Relaxed crystal structures

YAlSe3 (P21/c), relaxed in r2SCAN+rVV10:
{"group": "P2_1/c", "cell": {"a": 13.695, "b": 11.665, "c": 7.046, "beta": 109.14}, "sites": [["Y", "4e", 0.2504, 0.6553, 0.2114], ["Y", "4e", 0.2744, 0.0548, 0.2281], ["Al", "4e", 0.0389, 0.3339, 0.3433], ["Al", "4e", 0.5514, 0.8459, 0.2402], ["Se", "4e", 0.8551, 0.3542, 0.2061], ["Se", "4e", 0.1441, 0.4861, 0.3152], ["Se", "4e", 0.0853, 0.3342, 0.7006], ["Se", "4e", 0.3684, 0.8461, 0.1249], ["Se", "4e", 0.5988, 1.0274, 0.3821], ["Se", "4e", 0.6376, 0.7169, 0.5087]]}
